Relaxed structures from a DFT study of interstitial N at the Σ5 (210)[001] symmetric tilt grain boundary in L12 Al3Sc

They can include metastable forms and reference structures, such as a clean host or a free molecule. Learned potentials proposed many of the starting structures, and made any amorphous part.

A periodic cell (Al126NSc42), relaxed in r2SCAN with the first 24 atoms held:
169
Lattice="12.2598 0 0 0 9.1379 0 0 0 26.415" pbc="T T T"
Al 2.043 1.541 0.216
Al 6.13 1.541 0.216
Al 10.217 1.541 0.216
Sc 0 8.482 0.871
Sc 4.087 8.482 0.871
Sc 8.173 8.482 0.871
Al 2.043 4.019 1.262
Al 6.13 4.019 1.262
Al 10.217 4.019 1.262
Al 0 2.273 1.929
Al 4.087 2.273 1.929
Al 8.173 2.273 1.929
Al 0 6.841 24.487
Al 4.087 6.841 24.487
Al 8.173 6.841 24.487
Al 2.043 8.588 25.153
Al 6.13 8.588 25.153
Al 10.217 8.588 25.153
Sc 0 3.913 25.544
Sc 4.087 3.913 25.544
Sc 8.173 3.913 25.544
Al 2.043 6.11 26.199
Al 6.13 6.11 26.199
Al 10.217 6.11 26.199
Al 2.046 6.93 2.252
Al 6.131 6.931 2.252
Al 10.217 6.93 2.252
Al 2.047 0.468 2.857
Al 6.13 0.471 2.857
Al 10.214 0.468 2.857
Sc 0.001 5.035 2.967
Sc 4.089 5.036 2.967
Sc 8.171 5.036 2.966
Al 0 7.804 3.822
Al 4.086 7.805 3.824
Al 8.173 7.805 3.824
Al 2.046 3.212 3.877
Al 6.128 3.211 3.882
Al 10.212 3.213 3.877
Sc -0.001 1.402 4.726
Sc 4.089 1.399 4.741
Sc 8.169 1.399 4.741
Al 2.044 5.94 4.806
Al 6.13 5.939 4.808
Al 10.215 5.939 4.806
Al 2.045 8.701 5.635
Al 6.129 8.704 5.649
Al 10.213 8.701 5.635
Al 4.088 4.126 5.702
Al 8.17 4.127 5.702
Al 12.258 4.127 5.697
Al 2.049 2.305 6.591
Al 6.129 2.302 6.601
Al 10.21 2.306 6.59
Sc 0 6.873 6.606
Sc 4.093 6.87 6.596
Sc 8.165 6.871 6.596
Al 0 0.488 7.443
Al 4.092 0.48 7.499
Al 8.167 0.479 7.498
Al 2.048 5.04 7.549
Al 10.212 5.04 7.548
Al 6.13 5.047 7.562
Sc 0 3.197 8.434
Al 2.063 7.795 8.366
Al 6.129 7.813 8.401
Al 10.196 7.795 8.366
Sc 4.095 3.215 8.46
Sc 8.165 3.215 8.459
Al 2.061 1.416 9.292
Al 6.13 1.394 9.325
Al 10.198 1.417 9.292
Al 12.258 5.908 9.377
Al 4.084 5.953 9.382
Al 8.174 5.954 9.382
Sc -0.001 8.716 10.126
Al 2.052 4.127 10.345
Al 6.129 4.132 10.349
Al 10.205 4.127 10.346
Sc 4.049 8.72 10.251
Sc 8.207 8.721 10.251
Al 2.017 6.813 10.957
Al 6.128 6.826 10.951
Al 10.237 6.812 10.958
Al 4.083 2.331 11.266
Al 8.173 2.332 11.265
Al -0.001 2.448 11.27
Al 6.128 0.575 11.945
Al 1.922 0.536 11.968
Al 10.335 0.535 11.969
N -0.001 0.662 12.014
Sc 4.099 5.242 12.332
Sc 8.16 5.242 12.333
Sc 12.258 5.273 12.375
Al 6.126 3.049 12.99
Al 2.113 3.09 12.977
Al 10.14 3.088 12.976
Al 6.13 7.612 13.431
Al 2.128 7.552 13.465
Al 10.133 7.55 13.466
Sc 4.05 0.68 14.052
Sc 8.208 0.679 14.053
Sc 12.258 0.539 14.181
Al 2.061 5.116 14.499
Al 6.129 5.13 14.48
Al 10.2 5.113 14.5
Al -0.001 6.838 15.136
Al 4.099 6.855 15.157
Al 8.158 6.855 15.156
Al 2.028 2.211 15.449
Al 10.232 2.212 15.448
Al 6.13 2.2 15.452
Al 2.065 8.663 16.099
Al 6.131 8.675 16.067
Al 10.198 8.663 16.098
Sc 0 4.107 16.199
Sc 4.093 4.094 16.191
Sc 8.165 4.094 16.191
Al 4.085 1.329 17.03
Al 8.173 1.329 17.029
Al 0 1.34 17.059
Al 2.05 5.926 17.106
Al 6.13 5.923 17.109
Al 10.211 5.924 17.108
Al 2.044 3.201 18.027
Al 6.13 3.193 18.021
Al 10.214 3.201 18.026
Sc -0.001 7.742 17.951
Sc 4.092 7.741 17.97
Sc 8.167 7.74 17.969
Al 2.044 0.44 18.868
Al 6.13 0.446 18.858
Al 10.214 0.439 18.869
Al -0.001 5.019 18.926
Al 4.084 5.014 18.922
Al 8.173 5.014 18.922
Sc -0.001 2.276 19.82
Sc 4.088 2.275 19.816
Sc 8.171 2.275 19.816
Al 2.042 6.845 19.82
Al 6.129 6.845 19.822
Al 10.216 6.844 19.82
Al -0.001 8.673 20.713
Al 4.085 8.673 20.715
Al 8.175 8.673 20.714
Al 2.043 4.108 20.772
Al 6.13 4.107 20.772
Al 10.215 4.108 20.772
Al 2.043 1.35 21.608
Al 6.13 1.351 21.607
Al 10.215 1.35 21.607
Sc -0.001 5.948 21.677
Sc 4.086 5.947 21.675
Sc 8.171 5.947 21.675
Al 2.041 7.763 22.537
Al 6.128 7.763 22.538
Al 10.214 7.764 22.536
Al -0.001 3.219 22.591
Al 4.087 3.219 22.59
Al 8.171 3.218 22.59
Sc -0.001 0.453 23.443
Sc 4.086 0.453 23.443
Sc 8.173 0.453 23.442
Al 2.041 5.025 23.557
Al 6.127 5.024 23.557
Al 10.213 5.024 23.557
Al 2.043 2.351 24.163
Al 6.129 2.352 24.164
Al 10.214 2.352 24.163

A periodic cell (Al126NSc42), relaxed in r2SCAN with the first 24 atoms held:
169
Lattice="12.2598 0 0 0 9.1379 0 0 0 26.415" pbc="T T T"
Al 2.043 1.541 0.216
Al 6.13 1.541 0.216
Al 10.217 1.541 0.216
Sc 0 8.482 0.871
Sc 4.087 8.482 0.871
Sc 8.173 8.482 0.871
Al 2.043 4.019 1.262
Al 6.13 4.019 1.262
Al 10.217 4.019 1.262
Al 0 2.273 1.929
Al 4.087 2.273 1.929
Al 8.173 2.273 1.929
Al 0 6.841 24.487
Al 4.087 6.841 24.487
Al 8.173 6.841 24.487
Al 2.043 8.588 25.153
Al 6.13 8.588 25.153
Al 10.217 8.588 25.153
Sc 0 3.913 25.544
Sc 4.087 3.913 25.544
Sc 8.173 3.913 25.544
Al 2.043 6.11 26.199
Al 6.13 6.11 26.199
Al 10.217 6.11 26.199
Al 2.045 6.921 2.254
Al 6.131 6.922 2.253
Al 10.219 6.92 2.253
Al 2.046 0.461 2.856
Al 6.13 0.458 2.859
Al 10.214 0.461 2.856
Sc 0.001 5.024 2.979
Sc 4.087 5.026 2.97
Sc 8.173 5.025 2.97
Al -0.001 7.794 3.823
Al 4.087 7.792 3.824
Al 8.173 7.791 3.825
Al 2.047 3.198 3.88
Al 6.128 3.195 3.877
Al 10.209 3.198 3.88
Sc 4.089 1.381 4.742
Sc 8.168 1.381 4.741
Sc 12.258 1.391 4.73
Al 2.046 5.92 4.81
Al 6.13 5.921 4.808
Al 10.213 5.921 4.81
Al 2.046 8.684 5.638
Al 6.129 8.682 5.648
Al 10.212 8.684 5.638
Al 4.089 4.104 5.699
Al 8.167 4.104 5.699
Al 12.258 4.112 5.713
Al 2.049 2.284 6.592
Al 6.129 2.277 6.597
Al 10.208 2.284 6.593
Sc 4.093 6.844 6.598
Sc 8.165 6.843 6.599
Sc -0.001 6.859 6.593
Al 4.094 0.448 7.502
Al 8.165 0.448 7.501
Al -0.001 0.469 7.45
Al 2.056 5.011 7.555
Al 6.129 5.023 7.571
Al 10.203 5.011 7.555
Al 2.065 7.768 8.363
Al 6.13 7.766 8.402
Al 10.193 7.769 8.362
Sc -0.001 3.151 8.466
Sc 4.101 3.179 8.45
Sc 8.157 3.179 8.451
Al 6.129 1.349 9.324
Al 2.071 1.377 9.305
Al 10.188 1.377 9.305
Al 0 5.843 9.279
Al 4.057 5.899 9.377
Al 8.201 5.9 9.377
Sc -0.001 8.713 10.142
Sc 4.061 8.645 10.245
Sc 8.197 8.646 10.243
Al 2.07 4.067 10.322
Al 6.128 4.096 10.344
Al 10.185 4.066 10.322
N 12.258 6.73 10.984
Al 1.936 6.81 11.032
Al 6.128 6.762 10.952
Al 10.32 6.811 11.033
Al -0.001 2.268 11.284
Al 4.09 2.273 11.27
Al 8.168 2.272 11.27
Al 2.024 0.539 11.935
Al 10.236 0.538 11.935
Al 6.129 0.557 11.933
Sc 12.259 5.054 12.315
Sc 4.054 5.21 12.31
Sc 8.204 5.21 12.31
Al 2.076 3 13.015
Al 6.128 3.033 12.996
Al 10.176 3 13.016
Al 6.132 7.625 13.425
Al 2.156 7.675 13.523
Al 10.108 7.675 13.525
Sc 0 0.708 14.073
Sc 4.106 0.739 14.092
Sc 8.154 0.738 14.092
Al 2.038 5.158 14.449
Al 10.222 5.159 14.449
Al 6.131 5.151 14.452
Al 0 6.906 15.103
Al 4.11 6.895 15.161
Al 8.15 6.896 15.162
Al 2.045 2.24 15.482
Al 6.132 2.247 15.48
Al 10.216 2.239 15.482
Al 2.057 8.714 16.095
Al 6.133 8.708 16.084
Al 10.208 8.714 16.095
Sc 0 4.147 16.176
Sc 4.088 4.135 16.179
Sc 8.173 4.135 16.18
Al 0 1.368 17.046
Al 4.087 1.366 17.051
Al 8.174 1.366 17.052
Al 2.046 5.968 17.084
Al 6.132 5.956 17.1
Al 10.216 5.969 17.083
Al 2.043 3.238 18.025
Al 6.131 3.239 18.031
Al 10.218 3.239 18.025
Sc 0 7.773 17.96
Sc 4.091 7.772 17.973
Sc 8.169 7.773 17.974
Al 2.042 0.472 18.866
Al 6.13 0.473 18.869
Al 10.217 0.472 18.867
Al 0 5.046 18.914
Al 4.085 5.043 18.917
Al 8.174 5.044 18.917
Sc 0 2.303 19.818
Sc 4.085 2.301 19.818
Sc 8.175 2.301 19.819
Al 2.042 6.868 19.816
Al 6.13 6.867 19.821
Al 10.217 6.868 19.816
Al 0 8.694 20.714
Al 4.087 8.694 20.72
Al 8.174 8.694 20.719
Al 2.042 4.13 20.77
Al 6.13 4.13 20.77
Al 10.216 4.13 20.77
Al 2.042 1.368 21.608
Al 6.13 1.369 21.61
Al 10.217 1.369 21.609
Sc -0.001 5.965 21.673
Sc 4.086 5.964 21.674
Sc 8.173 5.965 21.674
Al 2.042 7.778 22.535
Al 6.128 7.778 22.537
Al 10.215 7.778 22.535
Al -0.001 3.233 22.59
Al 4.086 3.233 22.59
Al 8.174 3.233 22.59
Sc 0 0.463 23.446
Sc 4.086 0.465 23.449
Sc 8.174 0.465 23.449
Al 2.04 5.034 23.555
Al 6.127 5.035 23.556
Al 10.214 5.035 23.555
Al 2.042 2.362 24.164
Al 6.13 2.362 24.164
Al 10.217 2.362 24.164

A periodic cell (Al126NSc42), relaxed in r2SCAN with the first 24 atoms held:
169
Lattice="12.2598 0 0 0 9.1379 0 0 0 26.415" pbc="T T T"
Al 2.043 1.541 0.216
Al 6.13 1.541 0.216
Al 10.217 1.541 0.216
Sc 0 8.482 0.871
Sc 4.087 8.482 0.871
Sc 8.173 8.482 0.871
Al 2.043 4.019 1.262
Al 6.13 4.019 1.262
Al 10.217 4.019 1.262
Al 0 2.273 1.929
Al 4.087 2.273 1.929
Al 8.173 2.273 1.929
Al 0 6.841 24.487
Al 4.087 6.841 24.487
Al 8.173 6.841 24.487
Al 2.043 8.588 25.153
Al 6.13 8.588 25.153
Al 10.217 8.588 25.153
Sc 0 3.913 25.544
Sc 4.087 3.913 25.544
Sc 8.173 3.913 25.544
Al 2.043 6.11 26.199
Al 6.13 6.11 26.199
Al 10.217 6.11 26.199
Al 2.046 6.917 2.25
Al 6.132 6.918 2.253
Al 10.218 6.918 2.253
Al 2.043 0.455 2.854
Al 6.131 0.456 2.856
Al 10.215 0.456 2.855
Sc 0 5.021 2.971
Sc 4.088 5.022 2.971
Sc 8.173 5.022 2.973
Al 0.002 7.786 3.825
Al 4.084 7.786 3.824
Al 8.172 7.786 3.823
Al 2.041 3.191 3.876
Al 6.129 3.192 3.876
Al 10.213 3.192 3.876
Sc 4.088 1.377 4.733
Sc 8.172 1.375 4.739
Sc 12.255 1.376 4.733
Al 2.043 5.915 4.806
Al 6.129 5.916 4.81
Al 10.216 5.917 4.809
Al 2.042 8.676 5.642
Al 6.129 8.672 5.642
Al 10.215 8.673 5.643
Al 4.085 4.099 5.697
Al 8.171 4.102 5.704
Al 12.258 4.099 5.697
Al 2.042 2.269 6.582
Al 6.131 2.272 6.593
Al 10.212 2.27 6.594
Sc 4.086 6.839 6.601
Sc 8.172 6.843 6.596
Sc 12.258 6.84 6.601
Al 4.093 0.447 7.478
Al 8.173 0.443 7.495
Al 12.252 0.448 7.478
Al 2.043 4.992 7.53
Al 6.132 5.008 7.554
Al 10.212 5.009 7.554
Sc 4.094 3.16 8.442
Sc 12.25 3.161 8.442
Al 2.042 7.777 8.362
Al 6.133 7.755 8.392
Al 10.211 7.757 8.393
Sc 8.172 3.17 8.453
Al 2.042 1.359 9.299
Al 6.134 1.352 9.309
Al 10.212 1.353 9.31
Al 0.022 5.89 9.382
Al 4.062 5.89 9.381
Al 8.17 5.9 9.379
Sc -0.001 8.666 10.195
Sc 4.085 8.667 10.193
Sc 8.172 8.664 10.235
Al 2.041 4.049 10.273
Al 6.13 4.092 10.331
Al 10.212 4.091 10.333
Al 2.042 6.803 10.993
Al 6.108 6.764 10.966
Al 10.232 6.762 10.966
Al 4.085 2.261 11.266
Al 8.172 2.285 11.273
Al 12.257 2.261 11.265
Al 2.043 0.531 11.906
Al 6.12 0.549 11.926
Al 10.224 0.551 11.926
Sc 0.054 5.138 12.278
Sc 4.03 5.137 12.277
Sc 8.171 5.206 12.331
N 2.045 6.175 12.747
Al 2.039 2.943 13.017
Al 6.13 3.025 12.993
Al 10.209 3.025 12.993
Al 6.108 7.631 13.437
Al 10.241 7.631 13.435
Al 2.043 7.823 13.619
Sc 4.099 0.716 14.09
Sc 8.173 0.704 14.067
Sc 12.248 0.717 14.091
Al 2.043 5.2 14.39
Al 6.104 5.159 14.443
Al 10.243 5.159 14.444
Al 8.173 6.896 15.123
Al 4.113 6.948 15.22
Al 12.232 6.948 15.219
Al 2.045 2.226 15.487
Al 6.13 2.249 15.47
Al 10.217 2.25 15.47
Al 6.138 8.716 16.091
Al 10.212 8.716 16.09
Sc 0.019 4.154 16.158
Sc 4.068 4.154 16.158
Sc 8.173 4.151 16.166
Al 2.045 8.721 16.152
Al 8.172 1.381 17.043
Al 4.092 1.378 17.054
Al 12.255 1.38 17.054
Al 2.044 6 17.082
Al 6.125 5.973 17.086
Al 10.224 5.973 17.085
Al 2.043 3.26 18.018
Al 6.128 3.25 18.018
Al 10.219 3.251 18.019
Sc 4.09 7.79 18.007
Sc 8.173 7.78 17.961
Sc 12.255 7.79 18.006
Al 2.043 0.49 18.884
Al 6.135 0.485 18.867
Al 10.211 0.487 18.867
Al 0.004 5.054 18.916
Al 4.081 5.054 18.916
Al 8.172 5.05 18.91
Sc 0 2.314 19.819
Sc 4.085 2.314 19.818
Sc 8.172 2.313 19.816
Al 2.042 6.87 19.829
Al 6.132 6.875 19.819
Al 10.212 6.874 19.819
Al 4.09 8.706 20.729
Al 8.173 8.705 20.717
Al 12.256 8.706 20.729
Al 2.042 4.142 20.775
Al 6.128 4.137 20.767
Al 10.216 4.138 20.766
Al 2.043 1.38 21.613
Al 6.13 1.378 21.61
Al 10.214 1.379 21.61
Sc 4.089 5.972 21.678
Sc 8.172 5.97 21.669
Sc 12.255 5.972 21.678
Al 2.041 7.784 22.54
Al 6.13 7.783 22.538
Al 10.211 7.784 22.538
Al -0.001 3.24 22.591
Al 4.086 3.24 22.592
Al 8.172 3.239 22.589
Sc -0.001 0.471 23.453
Sc 4.088 0.47 23.454
Sc 8.172 0.47 23.451
Al 2.04 5.039 23.558
Al 6.128 5.039 23.555
Al 10.212 5.039 23.556
Al 2.043 2.367 24.166
Al 6.131 2.367 24.164
Al 10.215 2.368 24.164

A periodic cell (Al126NSc42), relaxed in r2SCAN with the first 24 atoms held:
169
Lattice="12.2598 0 0 0 9.1379 0 0 0 26.415" pbc="T T T"
Al 2.043 1.541 0.216
Al 6.13 1.541 0.216
Al 10.217 1.541 0.216
Sc 0 8.482 0.871
Sc 4.087 8.482 0.871
Sc 8.173 8.482 0.871
Al 2.043 4.019 1.262
Al 6.13 4.019 1.262
Al 10.217 4.019 1.262
Al 0 2.273 1.929
Al 4.087 2.273 1.929
Al 8.173 2.273 1.929
Al 0 6.841 24.487
Al 4.087 6.841 24.487
Al 8.173 6.841 24.487
Al 2.043 8.588 25.153
Al 6.13 8.588 25.153
Al 10.217 8.588 25.153
Sc 0 3.913 25.544
Sc 4.087 3.913 25.544
Sc 8.173 3.913 25.544
Al 2.043 6.11 26.199
Al 6.13 6.11 26.199
Al 10.217 6.11 26.199
Al 2.045 6.928 2.258
Al 6.128 6.923 2.254
Al 10.221 6.924 2.255
Al 2.043 0.463 2.859
Al 6.13 0.462 2.858
Al 10.217 0.462 2.859
Sc 0.002 5.03 2.977
Sc 4.084 5.03 2.976
Sc 8.174 5.026 2.972
Al 0 7.797 3.831
Al 4.086 7.796 3.83
Al 8.173 7.795 3.823
Al 2.042 3.203 3.887
Al 6.127 3.202 3.881
Al 10.216 3.201 3.881
Sc -0.001 1.387 4.745
Sc 4.085 1.387 4.744
Sc 8.171 1.388 4.745
Al 2.043 5.933 4.826
Al 6.126 5.925 4.811
Al 10.219 5.926 4.811
Al 6.129 8.684 5.645
Al 10.216 8.685 5.646
Al 0.002 4.112 5.711
Al 4.083 4.112 5.711
Al 8.171 4.113 5.697
Al 2.043 8.702 5.655
Al 2.042 2.269 6.6
Al 6.13 2.288 6.602
Al 10.215 2.287 6.602
Sc 8.172 6.85 6.587
Sc 0.002 6.857 6.618
Sc 4.082 6.859 6.618
Al 4.107 0.464 7.481
Al 8.174 0.459 7.502
Al 12.239 0.464 7.482
Al 2.042 5.002 7.575
Al 6.127 5.022 7.556
Al 10.218 5.023 7.556
Sc 8.173 3.193 8.446
Al 2.042 7.794 8.411
Al 6.163 7.765 8.386
Al 10.182 7.766 8.386
Sc 0.001 3.175 8.473
Sc 4.083 3.173 8.472
Al 2.043 1.377 9.337
Al 6.165 1.393 9.326
Al 10.181 1.393 9.328
Al 0.001 5.908 9.385
Al 4.082 5.907 9.385
Al 8.172 5.907 9.363
N 2.042 8.712 10.219
Sc 4.2 8.689 10.234
Sc 12.144 8.691 10.237
Al 6.128 4.105 10.346
Al 10.213 4.106 10.347
Sc 8.171 8.686 10.25
Al 2.042 4.124 10.351
Al 6.154 6.753 10.942
Al 10.186 6.754 10.943
Al 2.042 6.847 10.963
Al 4.089 2.316 11.297
Al 8.171 2.334 11.281
Al 12.253 2.316 11.299
Al 2.043 0.537 11.949
Al 6.161 0.61 11.964
Al 10.182 0.609 11.965
Sc 0.019 5.248 12.331
Sc 4.068 5.247 12.332
Sc 8.171 5.229 12.351
Al 2.038 3.043 12.976
Al 6.129 3.057 13.01
Al 10.207 3.056 13.011
Al 6.131 7.62 13.395
Al 10.22 7.62 13.397
Al 2.043 7.583 13.473
Sc 4.09 0.658 14.071
Sc 8.173 0.677 14.104
Sc 12.256 0.66 14.071
Al 2.043 5.123 14.493
Al 6.119 5.153 14.469
Al 10.229 5.153 14.469
Al 0.004 6.876 15.141
Al 4.082 6.875 15.14
Al 8.173 6.884 15.123
Al 2.044 2.221 15.439
Al 6.126 2.222 15.471
Al 10.221 2.222 15.472
Al 2.045 8.688 16.078
Al 6.128 8.688 16.067
Al 10.225 8.688 16.067
Sc 4.089 4.119 16.185
Sc 8.174 4.127 16.166
Sc 12.257 4.119 16.185
Al 0.008 1.35 17.034
Al 4.078 1.35 17.034
Al 8.174 1.359 17.042
Al 2.044 5.946 17.097
Al 6.132 5.947 17.092
Al 10.218 5.947 17.093
Sc 8.174 7.763 17.946
Al 2.043 3.215 18.018
Al 6.133 3.221 18.02
Al 10.215 3.222 18.021
Sc -0.001 7.76 17.957
Sc 4.087 7.761 17.956
Al 2.043 0.456 18.863
Al 6.131 0.462 18.854
Al 10.216 0.462 18.855
Al 0 5.032 18.915
Al 4.084 5.032 18.916
Al 8.173 5.034 18.91
Sc 0 2.29 19.812
Sc 4.086 2.289 19.812
Sc 8.173 2.292 19.814
Al 2.042 6.858 19.814
Al 6.131 6.859 19.811
Al 10.215 6.86 19.811
Al 0 8.685 20.709
Al 4.086 8.685 20.709
Al 8.174 8.686 20.706
Al 2.043 4.12 20.766
Al 6.13 4.12 20.766
Al 10.215 4.121 20.766
Al 2.043 1.36 21.603
Al 6.13 1.361 21.603
Al 10.217 1.361 21.602
Sc 4.087 5.958 21.67
Sc 8.173 5.958 21.67
Sc 12.258 5.958 21.671
Al 2.041 7.771 22.534
Al 6.128 7.771 22.533
Al 10.214 7.772 22.533
Al 0 3.226 22.587
Al 4.086 3.226 22.587
Al 8.172 3.227 22.588
Sc -0.001 0.458 23.44
Sc 4.086 0.458 23.439
Sc 8.173 0.458 23.439
Al 2.04 5.029 23.554
Al 6.127 5.03 23.555
Al 10.212 5.03 23.555
Al 2.043 2.355 24.161
Al 6.13 2.356 24.161
Al 10.216 2.356 24.161

A periodic cell (Al126NSc42), relaxed in r2SCAN with the first 24 atoms held:
169
Lattice="12.2598 0 0 0 9.1379 0 0 0 26.415" pbc="T T T"
Al 2.043 1.541 0.216
Al 6.13 1.541 0.216
Al 10.217 1.541 0.216
Sc 0 8.482 0.871
Sc 4.087 8.482 0.871
Sc 8.173 8.482 0.871
Al 2.043 4.019 1.262
Al 6.13 4.019 1.262
Al 10.217 4.019 1.262
Al 0 2.273 1.929
Al 4.087 2.273 1.929
Al 8.173 2.273 1.929
Al 0 6.841 24.487
Al 4.087 6.841 24.487
Al 8.173 6.841 24.487
Al 2.043 8.588 25.153
Al 6.13 8.588 25.153
Al 10.217 8.588 25.153
Sc 0 3.913 25.544
Sc 4.087 3.913 25.544
Sc 8.173 3.913 25.544
Al 2.043 6.11 26.199
Al 6.13 6.11 26.199
Al 10.217 6.11 26.199
Al 2.045 6.926 2.253
Al 6.131 6.927 2.253
Al 10.218 6.926 2.253
Al 2.044 0.465 2.859
Al 6.13 0.465 2.859
Al 10.217 0.465 2.86
Sc 0 5.029 2.969
Sc 4.086 5.029 2.971
Sc 8.174 5.03 2.969
Al 0 7.798 3.826
Al 4.086 7.797 3.825
Al 8.173 7.797 3.826
Al 2.042 3.203 3.88
Al 6.128 3.203 3.88
Al 10.214 3.203 3.882
Sc 4.085 1.39 4.742
Sc 8.172 1.39 4.743
Sc 12.258 1.39 4.743
Al 2.042 5.929 4.808
Al 6.13 5.929 4.808
Al 10.216 5.929 4.809
Al 2.041 8.692 5.645
Al 6.13 8.692 5.646
Al 10.215 8.691 5.647
Al 4.085 4.115 5.703
Al 8.172 4.116 5.702
Al 12.257 4.116 5.702
Al 2.042 2.289 6.599
Al 6.129 2.289 6.599
Al 10.215 2.29 6.6
Sc 4.086 6.86 6.597
Sc 8.173 6.858 6.6
Sc 12.258 6.858 6.599
Al -0.001 0.463 7.499
Al 4.087 0.465 7.496
Al 8.173 0.464 7.499
Al 2.042 5.027 7.553
Al 6.13 5.027 7.552
Al 10.216 5.027 7.552
Al 2.041 7.789 8.389
Al 6.13 7.79 8.388
Al 10.215 7.791 8.394
Sc 4.086 3.19 8.456
Sc 8.174 3.191 8.452
Sc 12.257 3.19 8.452
Al 2.04 1.377 9.316
Al 6.132 1.376 9.314
Al 10.216 1.378 9.323
Al 4.086 5.918 9.367
Al 8.173 5.92 9.373
Al 12.257 5.919 9.374
Sc 4.085 8.691 10.232
Sc 8.172 8.689 10.238
Sc 12.258 8.688 10.239
Al 2.038 4.113 10.336
Al 6.131 4.113 10.337
Al 10.214 4.118 10.343
Al 2.045 6.781 10.927
Al 6.123 6.784 10.928
Al 10.213 6.788 10.951
Al 4.085 2.313 11.273
Al 8.177 2.313 11.273
Al 12.252 2.314 11.273
Al 2.039 0.585 11.933
Al 6.132 0.583 11.933
Al 10.214 0.582 11.946
Sc 4.086 5.229 12.326
Sc 0.011 5.25 12.34
Sc 8.159 5.252 12.341
Al 2.018 3.054 12.977
Al 6.148 3.053 12.977
Al 10.21 3.053 12.989
Al 2.004 7.592 13.375
Al 6.17 7.593 13.376
Al 10.219 7.62 13.416
Sc 4.086 0.764 14.046
Sc 0.01 0.674 14.085
Sc 8.159 0.673 14.085
Al 2.063 5.15 14.479
Al 6.108 5.149 14.479
Al 10.215 5.149 14.462
Al 0.005 6.878 15.128
Al 4.086 6.889 15.109
Al 8.166 6.879 15.128
Al 10.215 2.235 15.457
Al 2.021 2.27 15.46
Al 6.153 2.27 15.46
Al 2.066 8.702 16.045
N 4.085 8.717 15.952
Al 6.106 8.7 16.045
Al 10.217 8.704 16.064
Sc -0.001 4.138 16.177
Sc 4.086 4.131 16.196
Sc 8.173 4.14 16.178
Al 4.085 1.343 17.001
Al 8.176 1.377 17.039
Al 12.255 1.376 17.038
Al 2.036 5.946 17.096
Al 6.137 5.946 17.096
Al 10.217 5.96 17.087
Sc 0.009 7.772 17.94
Sc 8.162 7.772 17.939
Al 2.034 3.23 18.026
Al 6.139 3.23 18.027
Al 10.216 3.225 18.015
Sc 4.086 7.743 17.986
Al 2.039 0.469 18.855
Al 6.133 0.469 18.855
Al 10.215 0.467 18.85
Al 4.085 5.017 18.931
Al 8.172 5.045 18.915
Al 12.257 5.045 18.915
Sc -0.001 2.295 19.809
Sc 4.086 2.278 19.802
Sc 8.172 2.296 19.81
Al 2.037 6.856 19.828
Al 6.135 6.857 19.828
Al 10.215 6.864 19.809
Al 0 8.684 20.703
Al 4.087 8.679 20.724
Al 8.172 8.685 20.704
Al 2.042 4.119 20.77
Al 6.129 4.12 20.77
Al 10.215 4.127 20.763
Al 2.045 1.359 21.601
Al 6.127 1.359 21.602
Al 10.216 1.362 21.601
Sc 4.085 5.953 21.676
Sc 8.175 5.959 21.676
Sc 12.255 5.958 21.675
Al 2.041 7.769 22.537
Al 6.128 7.771 22.536
Al 10.214 7.774 22.53
Al 0 3.226 22.587
Al 4.086 3.222 22.588
Al 8.172 3.227 22.586
Sc -0.001 0.458 23.436
Sc 4.086 0.458 23.446
Sc 8.174 0.459 23.439
Al 2.039 5.028 23.557
Al 6.127 5.028 23.556
Al 10.213 5.03 23.554
Al 2.042 2.356 24.162
Al 6.13 2.355 24.162
Al 10.216 2.355 24.16
